Relaxed structures: I4/mcm Ta2Si(101) on C2/m NbSb2(001)

6 cells of Ta2Si(101) on 8 of NbSb2(001), with [11-1] along [150]; the film is strained by +4.9% and −2.5% in the plane and −0.4% along its normal. The learned potential PET-MAD placed the film on the substrate, for up to three pairs of terminations. DFT then relaxed up to 6 Å on each side of the interface, with the rest of the substrate held and the rest of the film rigid, and the same atoms of each slab alone.

The interface (32 Nb, 64 Sb, 36 Si and 72 Ta atoms), relaxed in r2SCAN+rVV10:
204
Lattice="-9.1446 5.131 0 -10.9735 -10.2621 0 0 0 38.4" pbc="T T F"
Sb -18.291 -4.559 6.947
Sb -14.634 -4.559 6.947
Sb -10.976 -4.559 6.947
Sb -7.318 -4.559 6.947
Sb -12.805 0.572 6.947
Sb -9.147 0.572 6.947
Sb -5.489 0.572 6.947
Sb -1.831 0.572 6.947
Sb -14.632 -7.52 7.659
Sb -10.974 -7.52 7.659
Sb -16.461 -2.389 7.659
Sb -12.803 -2.389 7.659
Sb -9.145 -2.389 7.659
Sb -5.488 -2.389 7.659
Sb -10.974 2.742 7.659
Sb -7.316 2.742 7.659
Nb -12.802 -8.528 9.637
Nb -9.144 -8.528 9.637
Nb -14.631 -3.397 9.637
Nb -10.973 -3.397 9.637
Nb -7.315 -3.397 9.637
Nb -3.657 -3.397 9.637
Nb -9.144 1.734 9.637
Nb -5.486 1.734 9.637
Sb -16.46 -5.607 10.188
Sb -12.802 -5.607 10.188
Sb -9.144 -5.607 10.188
Sb -14.631 -0.475 10.188
Sb -10.973 -0.475 10.188
Sb -7.315 -0.475 10.188
Sb -3.657 -0.475 10.188
Sb -9.144 4.655 10.188
Sb -14.631 -7.885 11.819
Sb -10.974 -7.885 11.819
Sb -16.46 -2.754 11.819
Sb -12.802 -2.754 11.819
Sb -9.145 -2.754 11.819
Sb -5.487 -2.754 11.819
Sb -10.973 2.377 11.819
Sb -7.316 2.377 11.819
Nb -18.289 -4.955 12.399
Nb -14.631 -4.955 12.399
Nb -10.974 -4.955 12.399
Nb -7.316 -4.955 12.399
Nb -12.802 0.176 12.399
Nb -9.145 0.176 12.399
Nb -5.487 0.176 12.399
Nb -1.829 0.176 12.399
Sb -16.46 -5.851 14.383
Sb -12.802 -5.851 14.383
Sb -9.145 -5.851 14.383
Sb -14.631 -0.72 14.383
Sb -10.974 -0.72 14.383
Sb -7.316 -0.72 14.383
Sb -3.658 -0.72 14.383
Sb -9.145 4.411 14.383
Sb -12.802 -8.606 14.897
Sb -18.289 -3.475 14.897
Sb -14.631 -3.475 14.897
Sb -10.973 -3.475 14.897
Sb -7.316 -3.475 14.897
Sb -12.802 1.656 14.897
Sb -9.145 1.656 14.897
Sb -5.487 1.656 14.897
Nb -9.053 -4.399 16.817
Nb -7.267 0.78 16.834
Nb -11.058 -9.503 16.927
Nb -16.445 -4.378 16.864
Nb -5.473 -4.372 16.924
Nb -12.84 -4.337 16.893
Nb -11.039 0.765 16.873
Nb -3.688 0.737 16.998
Sb -9.104 -1.37 17.114
Sb -10.931 -6.569 17.335
Sb -7.282 -6.545 17.445
Sb -12.813 -1.429 17.371
Sb -5.511 -1.44 17.369
Sb -7.273 3.698 17.436
Sb -14.634 -6.554 17.633
Sb -1.973 -1.463 17.819
Sb -10.802 -3.493 18.732
Sb -18.281 -3.497 18.814
Sb -5.559 1.464 19.015
Sb -14.801 -3.765 19.061
Sb -7.28 -3.746 19.171
Sb -12.781 1.103 19.276
Sb -12.941 -8.676 19.366
Nb -7.525 -0.869 19.388
Nb -10.621 -0.748 19.398
Nb -8.934 4.512 19.533
Nb -12.389 -5.595 19.551
Nb -9.239 -5.754 19.651
Nb -16.633 -5.757 19.924
Sb -8.925 1.638 19.905
Nb -4.486 -1.11 20.126
Nb -13.024 -2.083 20.35
Ta -5.918 -5.404 21.218
Ta -11.228 3.013 21.243
Ta -14.004 -6.571 21.431
Ta -10.36 -3.057 21.398
Ta -18.592 -3.872 21.485
Ta -6.704 0.465 21.532
Si -9.098 -0.796 21.595
Si -8.081 -6.817 21.65
Si -12.703 -4.317 21.73
Si -4.527 -3.243 21.691
Si -0.848 0.144 21.678
Si -5.388 2.66 21.671
Ta -7.067 -2.596 21.842
Ta -15.298 -3.546 21.883
Ta -11.685 -0.077 21.947
Ta -10.746 -6.178 22.047
Ta -3.476 0.748 21.991
Ta -7.959 3.367 22.013
Ta -8.477 -4.721 23.239
Ta -16.685 -5.558 23.312
Ta -12.981 -2.221 23.275
Ta -4.819 -1.29 23.343
Ta -9.36 1.227 23.293
Ta -12.128 -8.178 23.36
Si -15.619 -1.464 23.512
Si -14.762 -7.469 23.647
Si -11.086 -4.088 23.625
Si -11.983 1.967 23.558
Si -19.325 -4.914 23.663
Si -7.449 -0.669 23.651
Ta -5.179 -4.384 23.94
Ta -9.781 -1.847 23.944
Ta -8.803 -7.804 23.987
Ta -13.432 -5.253 24.02
Ta -1.541 -0.989 23.957
Ta -6.105 1.596 24.005
Ta -10.779 -6.091 25.234
Ta -15.364 -3.512 25.197
Ta -7.112 -2.689 25.21
Ta -11.705 -0.087 25.193
Ta -3.476 0.749 25.223
Ta -8.038 3.312 25.234
Si -14.022 -1.316 25.546
Si -13.121 -7.308 25.591
Si -17.688 -4.739 25.584
Si -9.444 -3.888 25.557
Si -5.814 -0.469 25.591
Si -10.37 2.102 25.556
Ta -7.458 -5.727 25.833
Ta -11.145 -9.14 25.902
Ta -15.715 -6.566 25.896
Ta -12.048 -3.149 25.883
Ta -3.803 -2.304 25.869
Ta -8.413 0.273 25.89
Ta -8.861 -7.811 27.174
Ta -13.434 -5.246 27.174
Ta -5.203 -4.391 27.174
Ta -9.776 -1.825 27.174
Ta -1.546 -0.97 27.174
Ta -6.118 1.596 27.174
Si -11.483 -7.112 27.519
Si -16.055 -4.547 27.519
Si -7.825 -3.692 27.519
Si -12.398 -1.126 27.519
Si -4.168 -0.271 27.519
Si -8.74 2.295 27.519
Ta -13.841 -8.308 27.875
Ta -18.414 -5.743 27.875
Ta -10.183 -4.888 27.875
Ta -14.756 -2.322 27.875
Ta -6.526 -1.467 27.875
Ta -11.098 1.099 27.875
Ta -11.176 -9.165 29.108
Ta -15.748 -6.6 29.108
Ta -7.518 -5.744 29.108
Ta -12.09 -3.179 29.108
Ta -3.86 -2.324 29.108
Ta -8.432 0.242 29.108
Si -9.823 -6.941 29.416
Si -14.396 -4.376 29.416
Si -6.166 -3.521 29.416
Si -10.738 -0.955 29.416
Si -2.508 -0.1 29.416
Si -7.08 2.466 29.416
Ta -12.495 -6.266 29.788
Ta -17.067 -3.701 29.788
Ta -8.837 -2.846 29.788
Ta -13.409 -0.28 29.788
Ta -5.179 0.575 29.788
Ta -9.752 3.141 29.788
Ta -13.886 -8.345 30.95
Ta -18.458 -5.779 30.95
Ta -10.228 -4.924 30.95
Ta -14.8 -2.358 30.95
Ta -6.57 -1.503 30.95
Ta -11.142 1.062 30.95
Ta -10.783 -7.997 31.482
Si -8.338 -6.836 31.549
Ta -15.355 -5.431 31.482
Ta -7.125 -4.576 31.482
Si -12.911 -4.27 31.549
Si -4.681 -3.415 31.549
Ta -11.697 -2.011 31.482
Ta -3.467 -1.156 31.482
Si -9.253 -0.85 31.549
Si -1.023 0.005 31.549
Ta -8.039 1.41 31.482
Si -5.595 2.571 31.549

The strained slab of I4/mcm Ta2Si(101) alone (36 Si and 72 Ta atoms), relaxed in r2SCAN+rVV10:
108
Lattice="-9.1446 5.131 0 -10.9735 -10.2621 0 0 0 23.04" pbc="T T F"
Si -8.13 -6.78 6.511
Ta -13.843 -6.502 6.522
Si -12.7 -4.203 6.509
Ta -18.391 -3.965 6.521
Si -4.472 -3.35 6.509
Ta -10.165 -3.104 6.521
Si -9.043 -0.79 6.51
Ta -14.755 -0.519 6.522
Si -0.812 0.072 6.51
Ta -6.503 0.314 6.52
Si -5.388 2.629 6.51
Ta -11.096 2.901 6.523
Ta -10.798 -6.086 7.022
Ta -15.363 -3.529 7.027
Ta -7.134 -2.673 7.028
Ta -11.712 -0.1 7.021
Ta -3.476 0.75 7.024
Ta -8.054 3.319 7.024
Ta -12.125 -8.182 8.246
Ta -16.695 -5.623 8.248
Ta -8.466 -4.768 8.247
Ta -13.038 -2.195 8.246
Ta -4.805 -1.343 8.249
Ta -9.383 1.221 8.246
Si -14.777 -7.521 8.61
Si -19.351 -4.953 8.609
Si -11.12 -4.098 8.61
Si -15.691 -1.535 8.609
Si -7.462 -0.678 8.608
Si -12.034 1.887 8.611
Ta -8.843 -7.891 8.924
Ta -13.416 -5.323 8.925
Ta -5.187 -4.468 8.926
Ta -9.757 -1.904 8.924
Ta -1.528 -1.048 8.925
Ta -6.1 1.516 8.924
Ta -10.771 -6.144 10.186
Ta -15.343 -3.577 10.186
Ta -7.113 -2.722 10.186
Ta -11.685 -0.157 10.187
Ta -3.455 0.699 10.187
Ta -8.027 3.263 10.186
Si -13.108 -7.356 10.538
Si -17.68 -4.792 10.538
Si -9.45 -3.936 10.538
Si -14.022 -1.37 10.537
Si -5.792 -0.515 10.538
Si -10.364 2.05 10.537
Ta -11.131 -9.18 10.858
Ta -15.703 -6.616 10.859
Ta -7.473 -5.761 10.859
Ta -12.045 -3.194 10.858
Ta -3.815 -2.34 10.86
Ta -8.387 0.226 10.857
Ta -8.863 -7.853 12.146
Ta -13.435 -5.288 12.146
Ta -5.205 -4.433 12.146
Ta -9.778 -1.867 12.146
Ta -1.547 -1.012 12.146
Ta -6.12 1.554 12.146
Si -11.485 -7.154 12.492
Si -16.057 -4.589 12.492
Si -7.827 -3.734 12.492
Si -12.4 -1.168 12.492
Si -4.17 -0.313 12.492
Si -8.742 2.252 12.492
Ta -13.843 -8.35 12.848
Ta -18.415 -5.785 12.848
Ta -10.185 -4.93 12.848
Ta -14.758 -2.364 12.848
Ta -6.527 -1.509 12.848
Ta -11.1 1.057 12.848
Ta -11.178 -9.207 14.081
Ta -15.75 -6.642 14.081
Ta -7.52 -5.787 14.081
Ta -12.092 -3.221 14.081
Ta -3.862 -2.366 14.081
Ta -8.434 0.2 14.081
Si -9.825 -6.983 14.389
Si -14.398 -4.418 14.389
Si -6.168 -3.563 14.389
Si -10.74 -0.997 14.389
Si -2.51 -0.142 14.389
Si -7.082 2.424 14.389
Ta -12.497 -6.308 14.761
Ta -17.069 -3.743 14.761
Ta -8.839 -2.888 14.761
Ta -13.411 -0.322 14.761
Ta -5.181 0.533 14.761
Ta -9.753 3.099 14.761
Ta -13.888 -8.387 15.923
Ta -18.46 -5.821 15.923
Ta -10.23 -4.966 15.923
Ta -14.802 -2.4 15.923
Ta -6.572 -1.545 15.923
Ta -11.144 1.02 15.923
Ta -10.784 -8.039 16.455
Si -8.34 -6.878 16.522
Ta -15.357 -5.474 16.455
Ta -7.127 -4.618 16.455
Si -12.913 -4.313 16.522
Si -4.683 -3.458 16.522
Ta -11.699 -2.053 16.455
Ta -3.469 -1.198 16.455
Si -9.255 -0.892 16.522
Si -1.025 -0.037 16.522
Ta -8.041 1.368 16.455
Si -5.597 2.529 16.522

The interface (32 Nb, 64 Sb, 36 Si and 72 Ta atoms), relaxed in r2SCAN+rVV10:
204
Lattice="-9.1446 5.131 0 -10.9735 -10.2621 0 0 0 40.32" pbc="T T F"
Sb -14.638 -7.571 7.405
Sb -10.98 -7.571 7.405
Sb -16.466 -2.44 7.405
Sb -12.809 -2.44 7.405
Sb -9.151 -2.44 7.405
Sb -5.493 -2.44 7.405
Sb -10.98 2.691 7.405
Sb -7.322 2.691 7.405
Nb -12.804 -8.484 9.295
Nb -9.146 -8.484 9.295
Nb -14.633 -3.353 9.295
Nb -10.975 -3.353 9.295
Nb -7.317 -3.353 9.295
Nb -3.659 -3.353 9.295
Nb -9.146 1.778 9.295
Nb -5.488 1.778 9.295
Sb -16.46 -5.586 9.765
Sb -12.802 -5.586 9.765
Sb -9.144 -5.586 9.765
Sb -14.631 -0.455 9.765
Sb -10.973 -0.455 9.765
Sb -7.315 -0.455 9.765
Sb -3.658 -0.455 9.765
Sb -9.144 4.676 9.765
Sb -14.632 -7.856 11.466
Sb -10.975 -7.856 11.466
Sb -16.461 -2.725 11.466
Sb -12.803 -2.725 11.466
Sb -9.146 -2.725 11.466
Sb -5.488 -2.725 11.466
Sb -10.975 2.406 11.466
Sb -7.317 2.406 11.466
Nb -18.29 -4.951 12.016
Nb -14.632 -4.951 12.016
Nb -10.974 -4.951 12.016
Nb -7.317 -4.951 12.016
Nb -12.803 0.18 12.016
Nb -9.146 0.18 12.016
Nb -5.488 0.18 12.016
Nb -1.83 0.18 12.016
Sb -16.46 -5.851 13.997
Sb -12.802 -5.851 13.997
Sb -9.145 -5.851 13.997
Sb -14.631 -0.72 13.997
Sb -10.974 -0.72 13.997
Sb -7.316 -0.72 13.997
Sb -3.658 -0.72 13.997
Sb -9.145 4.411 13.997
Sb -12.802 -8.606 14.511
Sb -18.289 -3.475 14.511
Sb -14.631 -3.475 14.511
Sb -10.973 -3.475 14.511
Sb -7.316 -3.475 14.511
Sb -12.802 1.656 14.511
Sb -9.145 1.656 14.511
Sb -5.487 1.656 14.511
Nb -10.966 -9.499 16.512
Nb -16.471 -4.361 16.511
Nb -5.51 -4.379 16.492
Nb -12.788 -4.338 16.507
Nb -9.158 -4.345 16.541
Nb -10.971 0.747 16.538
Nb -7.298 0.723 16.5
Nb -3.629 0.739 16.505
Sb -14.616 -6.563 16.993
Sb -1.798 -1.466 17.008
Sb -10.956 -6.532 17.109
Sb -7.355 -6.545 17.085
Sb -12.784 -1.414 17.13
Sb -5.504 -1.428 17.096
Sb -7.344 3.7 17.051
Sb -9.139 -1.422 17.257
Sb -5.45 1.471 18.545
Sb -12.89 1.482 18.625
Sb -12.797 -8.844 18.674
Sb -18.322 -3.689 18.711
Sb -14.619 -3.636 18.705
Sb -11.019 -3.596 18.749
Sb -7.26 -3.604 18.679
Sb -9.063 1.403 18.66
Nb -16.429 -5.844 19.131
Nb -3.582 -0.801 19.148
Nb -12.884 -5.855 19.161
Nb -14.667 -0.695 19.201
Nb -9.143 -5.748 19.299
Nb -9.239 4.326 19.256
Nb -11.028 -0.582 19.377
Nb -7.177 -0.639 19.403
Sb -10.995 2.456 20.688
Sb -14.68 -7.254 20.765
Sb -7.336 3.207 20.833
Sb -16.405 -1.96 20.991
Sb -11.216 -6.7 21.1
Sb -8.737 -3.574 21.479
Sb -12.996 -0.861 21.457
Sb -5.063 -0.275 21.481
Ta -6.116 -4.63 22.601
Ta -9.532 -8.131 22.692
Ta -10.582 -1.91 22.712
Ta -2.46 -1.003 22.737
Ta -14.02 -5.452 22.782
Si -12.899 -3.206 22.825
Si -9.216 0.259 22.826
Ta -6.857 1.376 22.763
Si -12.032 -9.143 22.867
Si -4.733 -2.507 22.913
Si -16.548 -6.568 22.955
Si -8.409 -5.854 23.093
Ta -7.34 -1.664 23.187
Ta -11.763 1.011 23.153
Ta -11.028 -4.967 23.316
Ta -3.705 1.741 23.27
Ta -8.315 4.37 23.268
Ta -15.453 -2.672 23.49
Ta -12.342 -7.169 24.587
Ta -16.953 -4.655 24.621
Ta -8.664 -3.767 24.594
Ta -13.24 -1.155 24.561
Ta -5.039 -0.41 24.577
Ta -9.546 2.253 24.557
Si -10.437 -9.052 24.9
Si -14.967 -6.499 24.908
Si -6.745 -5.651 24.896
Si -11.294 -3.009 24.906
Si -3.081 -2.23 24.887
Si -7.657 0.322 24.901
Ta -5.417 -3.456 25.234
Ta -9.08 -6.88 25.316
Ta -13.591 -4.273 25.253
Ta -9.969 -0.826 25.256
Ta -1.767 0.003 25.277
Ta -6.32 2.549 25.258
Ta -10.992 -5.093 26.495
Ta -15.549 -2.54 26.504
Ta -7.33 -1.701 26.486
Ta -11.911 0.879 26.485
Ta -3.679 1.73 26.487
Ta -8.251 4.291 26.491
Si -9.661 -2.898 26.847
Si -14.227 -0.344 26.847
Si -6.004 0.501 26.845
Si -10.574 3.075 26.845
Si -13.32 -6.332 26.859
Si -17.892 -3.777 26.873
Ta -11.338 -8.156 27.162
Ta -15.915 -5.592 27.17
Ta -7.673 -4.742 27.169
Ta -12.265 -2.164 27.152
Ta -4.028 -1.333 27.166
Ta -8.598 1.255 27.164
Ta -9.072 -6.83 28.453
Ta -13.644 -4.265 28.453
Ta -5.414 -3.41 28.453
Ta -9.986 -0.844 28.453
Ta -1.756 0.011 28.453
Ta -6.328 2.577 28.453
Si -11.694 -6.132 28.799
Si -16.266 -3.566 28.799
Si -8.036 -2.711 28.799
Si -12.608 -0.145 28.799
Si -4.378 0.71 28.799
Si -8.95 3.275 28.799
Ta -14.052 -7.327 29.155
Ta -18.624 -4.762 29.155
Ta -10.394 -3.907 29.155
Ta -14.966 -1.341 29.155
Ta -6.736 -0.486 29.155
Ta -11.308 2.079 29.155
Ta -11.386 -8.184 30.388
Ta -15.959 -5.619 30.388
Ta -7.728 -4.764 30.388
Ta -12.301 -2.198 30.388
Ta -4.071 -1.343 30.388
Ta -8.643 1.223 30.388
Si -10.034 -5.96 30.695
Si -14.606 -3.395 30.695
Si -6.376 -2.54 30.695
Si -10.948 0.026 30.695
Si -2.718 0.881 30.695
Si -7.291 3.446 30.695
Ta -12.705 -5.285 31.068
Ta -17.278 -2.72 31.068
Ta -9.048 -1.865 31.068
Ta -13.62 0.701 31.068
Ta -5.39 1.556 31.068
Ta -9.962 4.121 31.068
Ta -14.096 -7.364 32.23
Ta -18.669 -4.798 32.23
Ta -10.438 -3.943 32.23
Ta -15.011 -1.377 32.23
Ta -6.78 -0.522 32.23
Ta -11.353 2.043 32.23
Si -12.207 -9.276 32.829
Ta -10.993 -7.016 32.762
Si -16.779 -6.71 32.829
Si -8.549 -5.855 32.829
Ta -15.565 -4.451 32.762
Ta -7.335 -3.595 32.762
Si -13.121 -3.29 32.829
Si -4.891 -2.435 32.829
Ta -11.908 -1.03 32.762
Ta -3.677 -0.175 32.762
Si -9.463 0.131 32.829
Ta -8.25 2.391 32.762

The interface (32 Nb, 64 Sb, 36 Si and 72 Ta atoms), relaxed in r2SCAN+rVV10:
204
Lattice="-9.1446 5.131 0 -10.9735 -10.2621 0 0 0 38.4" pbc="T T F"
Nb -14.631 -7.701 7.058
Nb -10.974 -7.701 7.058
Sb -18.292 -4.731 7.105
Sb -14.635 -4.731 7.105
Sb -10.977 -4.731 7.105
Sb -7.319 -4.731 7.105
Nb -16.46 -2.57 7.058
Nb -12.803 -2.57 7.058
Nb -9.145 -2.57 7.058
Nb -5.487 -2.57 7.058
Sb -12.806 0.4 7.105
Sb -9.148 0.4 7.105
Sb -5.49 0.4 7.105
Sb -1.832 0.4 7.105
Nb -10.974 2.561 7.058
Nb -7.316 2.561 7.058
Sb -16.46 -6.905 9.011
Sb -12.802 -6.905 9.011
Sb -9.144 -6.905 9.011
Sb -14.631 -1.774 9.011
Sb -10.973 -1.774 9.011
Sb -7.315 -1.774 9.011
Sb -3.657 -1.774 9.011
Sb -9.144 3.357 9.011
Nb -10.973 -9.152 9.46
Nb -16.46 -4.021 9.46
Nb -12.802 -4.021 9.46
Nb -9.144 -4.021 9.46
Nb -5.487 -4.021 9.46
Nb -10.973 1.111 9.46
Nb -7.315 1.111 9.46
Nb -3.658 1.111 9.46
Sb -18.289 -4.915 11.485
Sb -14.631 -4.915 11.485
Sb -10.974 -4.915 11.485
Sb -7.316 -4.915 11.485
Sb -12.802 0.216 11.485
Sb -9.145 0.216 11.485
Sb -5.487 0.216 11.485
Sb -1.829 0.216 11.485
Sb -14.631 -7.67 11.999
Sb -10.973 -7.67 11.999
Sb -16.46 -2.539 11.999
Sb -12.802 -2.539 11.999
Sb -9.145 -2.539 11.999
Sb -5.487 -2.539 11.999
Sb -10.974 2.592 11.999
Sb -7.316 2.592 11.999
Nb -12.802 -8.567 13.983
Nb -18.289 -3.435 13.983
Nb -14.631 -3.435 13.983
Nb -10.974 -3.435 13.983
Nb -7.316 -3.436 13.983
Nb -12.802 1.696 13.983
Nb -9.145 1.696 13.983
Nb -5.487 1.696 13.983
Sb -12.819 -5.613 14.519
Sb -14.643 -0.495 14.547
Sb -16.508 -5.629 14.555
Sb -9.128 -5.615 14.556
Sb -10.968 -0.499 14.579
Sb -7.305 -0.485 14.583
Sb -3.644 -0.5 14.583
Sb -9.145 4.63 14.571
Sb -10.971 -7.84 16.09
Sb -12.838 -2.765 16.138
Sb -5.475 -2.744 16.143
Sb -14.618 -7.873 16.162
Sb -16.478 -2.723 16.178
Sb -9.117 -2.714 16.176
Sb -10.979 2.343 16.179
Sb -7.315 2.383 16.16
Nb -14.708 -4.97 16.684
Nb -10.943 -4.867 16.683
Nb -12.842 0.114 16.741
Nb -18.339 -4.867 16.765
Nb -7.302 -4.907 16.783
Nb -9.135 0.14 16.796
Nb -5.431 0.219 16.787
Nb -1.786 0.175 16.787
Sb -12.758 -6.034 18.335
Sb -14.708 -1.042 18.606
Sb -7.258 -0.705 18.7
Sb -9.114 4.246 18.657
Sb -11.051 -0.705 18.838
Sb -3.599 -0.716 18.832
Sb -9.101 -5.576 18.857
Sb -16.754 -5.791 18.951
Sb -3.829 -3.48 19.092
Sb -5.171 1.828 19.085
Sb -12.565 -8.633 19.232
Sb -9.561 -8.357 19.201
Sb -11.323 -3.481 19.234
Sb -6.765 -3.569 19.28
Sb -9.132 1.539 19.317
Sb -14.485 -4.049 19.374
Ta -18.74 -5.747 21.234
Ta -11.309 0.999 21.242
Ta -14.3 -8.298 21.325
Ta -15.036 -2.232 21.311
Ta -6.769 -1.566 21.325
Ta -10.366 -5.024 21.367
Si -12.902 -6.043 21.459
Si -17.402 -3.415 21.488
Si -9.192 -2.691 21.515
Si -13.742 -0.048 21.522
Si -5.706 0.785 21.513
Si -10.239 3.389 21.53
Ta -11.044 -7.991 21.812
Ta -15.554 -5.371 21.811
Ta -11.866 -1.963 21.811
Ta -3.757 -1.047 21.814
Ta -7.311 -4.557 21.941
Ta -8.289 1.473 21.989
Ta -8.662 -6.662 23.198
Ta -13.202 -4.068 23.186
Ta -5.006 -3.207 23.192
Ta -9.581 -0.697 23.156
Ta -1.419 0.242 23.153
Ta -5.949 2.806 23.151
Si -11.33 -5.997 23.503
Si -15.821 -3.386 23.472
Si -7.652 -2.542 23.504
Si -12.196 0.038 23.468
Si -4.047 0.904 23.5
Si -8.602 3.53 23.468
Ta -13.66 -7.144 23.846
Ta -18.186 -4.559 23.752
Ta -9.969 -3.758 23.835
Ta -14.499 -1.164 23.852
Ta -6.344 -0.325 23.87
Ta -10.877 2.258 23.859
Ta -10.988 -8.009 25.087
Ta -15.569 -5.417 25.08
Ta -7.322 -4.572 25.072
Ta -11.897 -2.005 25.07
Ta -3.679 -1.145 25.075
Ta -8.256 1.456 25.065
Si -9.663 -5.791 25.445
Si -14.229 -3.22 25.443
Si -10.567 0.197 25.434
Si -2.37 1.069 25.437
Si -6.935 3.658 25.42
Si -5.999 -2.368 25.452
Ta -16.827 -2.494 25.747
Ta -13.157 0.934 25.74
Ta -9.534 4.373 25.742
Ta -12.257 -5.049 25.761
Ta -8.596 -1.629 25.75
Ta -4.973 1.803 25.753
Ta -13.646 -7.136 27.04
Ta -18.218 -4.571 27.04
Ta -9.988 -3.716 27.04
Ta -14.561 -1.15 27.04
Ta -6.33 -0.295 27.04
Ta -10.903 2.271 27.04
Si -11.696 -9.003 27.386
Si -16.268 -6.437 27.386
Si -8.038 -5.582 27.386
Si -12.61 -3.017 27.386
Si -4.38 -2.162 27.386
Si -8.953 0.404 27.386
Ta -10.396 -6.778 27.741
Ta -14.968 -4.213 27.741
Ta -6.738 -3.357 27.741
Ta -11.31 -0.792 27.741
Ta -3.08 0.063 27.741
Ta -7.653 2.629 27.741
Ta -12.303 -5.069 28.975
Ta -16.875 -2.504 28.975
Ta -8.645 -1.649 28.975
Ta -13.217 0.917 28.975
Ta -4.987 1.772 28.975
Ta -9.559 4.337 28.975
Si -10.036 -8.832 29.282
Si -14.608 -6.266 29.282
Si -6.378 -5.411 29.282
Si -10.951 -2.846 29.282
Si -2.72 -1.99 29.282
Si -7.293 0.575 29.282
Ta -12.707 -8.157 29.655
Ta -17.28 -5.591 29.655
Ta -9.05 -4.736 29.655
Ta -13.622 -2.171 29.655
Ta -5.392 -1.315 29.655
Ta -9.964 1.25 29.655
Ta -10.441 -6.814 30.817
Ta -15.013 -4.249 30.817
Ta -6.783 -3.394 30.817
Ta -11.355 -0.828 30.817
Ta -3.125 0.027 30.817
Ta -7.697 2.593 30.817
Ta -10.995 -9.887 31.349
Ta -15.568 -7.322 31.349
Ta -7.337 -6.467 31.349
Ta -11.91 -3.901 31.349
Ta -3.68 -3.046 31.349
Ta -8.252 -0.481 31.349
Si -13.123 -6.161 31.416
Si -17.696 -3.596 31.416
Si -9.466 -2.74 31.416
Si -14.038 -0.175 31.416
Si -5.808 0.68 31.416
Si -10.38 3.246 31.416
